Relaxed surfaces of MnV11Ga6N6 (P31m)

Miller indices refer to the conventional cell with roughly a = 5.0 Å, c = 12.9 Å. A slab's termination, or an adsorbate's site, needn't be the most stable one. Unless it was free, the lattice is the bulk crystal's, which may come from another functional.

A (0001) slab (12 Ga, 2 Mn, 12 N and 22 V atoms), relaxed in r2SCAN with the first 18 atoms held:
48
Lattice="5.0263 0 0 0 8.6959 0 0 0 25.4144" pbc="T T F"
N 1.674 0 10.489
N 4.199 1.435 10.492
N 1.685 2.913 10.492
N 4.188 4.348 10.489
N 1.685 5.783 10.492
N 4.199 7.261 10.492
V 3.339 0 11.607
V 0.842 1.457 11.585
V 3.355 2.89 11.585
V 0.826 4.348 11.607
V 3.355 5.805 11.585
V 0.842 7.238 11.585
Ga 0.026 0 13.68
Ga 2.487 1.478 13.703
Ga 5.001 2.87 13.703
Ga 2.54 4.348 13.68
Ga 5.001 5.826 13.703
Ga 2.487 7.218 13.703
Ga 0.846 1.5 7.235
Ga 3.359 2.848 7.235
Ga 3.359 5.848 7.235
Ga 0.846 7.195 7.235
Ga 3.305 0 7.25
Ga 0.792 4.348 7.25
V 0.019 0 9.342
V 2.532 4.348 9.342
V 2.526 1.45 9.409
V 0.013 2.898 9.409
V 0.013 5.798 9.409
V 2.526 7.246 9.409
V 3.377 0 15.787
V 0.828 1.423 15.819
V 3.341 2.925 15.819
V 0.864 4.348 15.787
V 3.341 5.771 15.819
V 0.828 7.273 15.819
N 4.174 1.437 16.917
N 1.661 2.911 16.917
N 1.661 5.785 16.917
N 4.174 7.259 16.917
N 1.68 0 16.97
N 4.193 4.348 16.97
V 2.533 1.491 17.954
V 0.02 2.856 17.954
V 0.02 5.839 17.954
V 2.533 7.204 17.954
Mn 0.033 0 18.242
Mn 2.546 4.348 18.242

A (10-12) slab (24 Ga, 4 Mn, 24 N and 44 V atoms, net moment 1 μB), relaxed in r2SCAN with the first 32 atoms held:
96
Lattice="5.0263 0 0 -0.0087 15.5301 0 0 0 28.4037" pbc="T T F"
V 3.355 1.884 12.136
V 2.526 4.493 12.105
Ga 3.325 7.07 12.12
V 2.522 9.673 12.128
V 3.326 12.287 12.12
Ga 2.531 14.862 12.102
N 4.199 3.605 12.73
N 1.652 11.362 12.715
Ga 5.001 0.141 13.339
V 0.842 2.687 13.323
V 0.018 5.344 13.287
V 0.009 10.468 13.305
V 0.853 13.117 13.281
Ga 0.874 7.896 13.353
N 1.674 4.411 13.917
N 4.209 12.174 13.919
Ga 2.487 0.92 14.493
V 3.339 3.485 14.543
V 2.526 6.123 14.516
Ga 3.387 8.669 14.497
V 3.326 13.885 14.485
Mn 2.54 11.172 14.596
N 4.199 5.212 15.108
N 1.652 12.988 15.121
Ga 0.026 1.767 15.704
V 0.842 4.319 15.739
V 0.013 6.928 15.708
Ga 0.812 9.504 15.723
V 0.009 12.107 15.73
V 0.813 14.721 15.722
N 1.685 6.039 16.332
N 4.165 13.797 16.318
Ga 2.393 11.748 7.347
Ga 3.555 4.006 7.373
Mn 2.567 6.411 7.418
V 3.155 9.147 7.398
V 2.601 1.482 7.481
V 3.227 14.305 7.602
N 4.246 0.418 7.764
N 1.597 8.118 7.808
Ga 0.934 4.539 8.283
Ga 4.978 12.395 8.26
V 4.983 2.066 8.526
V 0.068 7.248 8.535
V 0.876 9.868 8.546
V 0.777 15.05 8.51
N 1.643 1.198 9.147
N 4.189 8.947 9.071
V 3.309 0.256 9.714
V 2.515 2.918 9.725
V 2.532 8.048 9.679
V 3.398 10.679 9.707
Ga 3.417 5.472 9.756
Ga 2.397 13.216 9.774
N 4.188 1.995 10.311
N 1.691 9.744 10.318
Ga 0.893 6.193 10.822
Ga 4.96 13.976 10.794
V 0.81 1.044 10.94
V 0.015 3.708 10.91
V 0.812 11.453 10.892
Mn 0.024 8.716 10.978
N 1.672 2.783 11.523
N 4.173 10.551 11.521
V 3.351 0.043 16.877
V 3.361 5.118 16.912
V 2.525 7.797 16.918
V 2.517 12.897 16.899
Ga 2.484 2.628 17.037
Ga 3.408 10.384 17.077
N 4.199 6.826 17.523
N 1.675 14.614 17.526
V 0.798 0.826 18.097
Ga 4.944 3.393 18.129
V 0.877 5.916 18.11
V 0.046 8.548 18.101
Ga 0.977 11.113 18.099
Mn 4.986 13.567 18.169
N 1.724 7.601 18.732
N 4.153 15.397 18.711
V 3.441 6.711 19.286
V 2.443 14.509 19.268
V 3.334 1.564 19.418
V 2.543 9.307 19.423
Ga 2.545 4.249 19.593
Ga 3.281 11.986 19.638
N 1.718 0.655 20.002
N 4.151 8.409 20.009
V 0.768 2.341 20.314
V 0.089 10.106 20.285
V 0.748 7.555 20.418
V 0.065 15.313 20.4
Ga 0.012 4.918 20.512
Ga 0.832 12.69 20.522
N 4.365 1.403 20.988
N 1.469 9.143 21.016

A (10-10) slab (24 Ga, 4 Mn, 24 N and 44 V atoms, net moment 2.2 μB), relaxed in r2SCAN with the first 48 atoms held:
96
Lattice="5.0263 0 0 -0.0087 12.8672 0 0 0 30.5246" pbc="T T F"
N 1.696 0.001 11.628
V 3.366 1.139 11.628
Ga 0.018 3.246 11.628
V 3.33 5.32 11.628
N 1.666 6.437 11.628
V 0.009 7.563 11.628
Ga 3.317 9.646 11.628
Mn 0.018 11.659 11.628
N 4.165 0.002 13.08
V 0.813 1.102 13.055
Ga 2.479 3.223 13.106
V 0.833 5.341 13.085
N 4.19 6.434 13.063
V 2.518 7.52 13.083
Ga 0.865 9.641 13.112
V 2.514 11.799 13.092
N 1.652 0.002 14.524
V 3.326 1.102 14.549
Ga 4.992 3.223 14.498
V 3.346 5.341 14.518
N 1.677 6.434 14.541
V 0.004 7.52 14.521
Ga 3.378 9.641 14.492
V 0.001 11.799 14.512
N 4.209 0.001 15.976
V 0.853 1.139 15.976
Ga 2.531 3.246 15.976
V 0.817 5.32 15.976
N 4.179 6.437 15.976
V 2.522 7.563 15.976
Ga 0.803 9.646 15.976
Mn 2.531 11.659 15.976
N 1.652 0.002 17.428
V 3.326 1.102 17.403
V 3.346 5.341 17.433
N 1.677 6.434 17.411
V 0.004 7.52 17.431
V 0.001 11.799 17.439
Ga 4.992 3.223 17.454
Ga 3.378 9.641 17.46
Ga 2.479 3.223 18.846
Ga 0.865 9.641 18.84
N 4.165 0.002 18.872
V 0.813 1.102 18.897
V 0.833 5.341 18.866
N 4.19 6.434 18.889
V 2.518 7.52 18.869
V 2.514 11.799 18.86
N 4.246 0.022 7.326
N 4.191 6.419 7.327
Mn 2.667 11.698 7.318
V 0.705 1.185 7.421
Ga 2.381 3.251 7.411
V 0.7 5.313 7.437
V 2.675 7.57 7.405
Ga 0.993 9.662 7.453
N 1.647 0.03 8.699
V 3.299 1.093 8.714
Ga 4.85 3.226 8.711
V 3.324 5.354 8.741
N 1.698 6.457 8.68
V 0.034 7.542 8.741
Ga 3.538 9.662 8.714
V 0.021 11.827 8.702
V 0.802 1.091 10.225
Ga 2.458 3.216 10.175
V 0.827 5.338 10.168
N 4.197 6.437 10.201
V 2.53 7.513 10.192
Ga 0.904 9.641 10.188
V 2.519 11.801 10.157
N 4.164 12.863 10.192
V 3.355 1.14 20.303
Ga -0.001 3.236 20.31
V 3.316 5.303 20.324
N 1.669 6.442 20.311
V 0.023 7.586 20.315
Ga 3.335 9.654 20.303
Mn 0.021 11.646 20.314
N 1.673 12.862 20.318
N 4.156 0.03 21.789
V 0.796 1.101 21.762
V 0.82 5.347 21.773
N 4.191 6.439 21.786
V 2.531 7.525 21.787
V 2.522 11.813 21.774
Ga 2.331 3.19 21.867
Ga 1.01 9.668 21.866
V 3.159 5.283 23.005
V 0.188 7.574 23.033
V 0.115 11.764 23.05
V 3.193 1.11 23.139
Ga 4.835 3.216 23.079
Ga 3.527 9.652 23.066
N 1.677 6.424 23.219
N 1.636 12.866 23.18
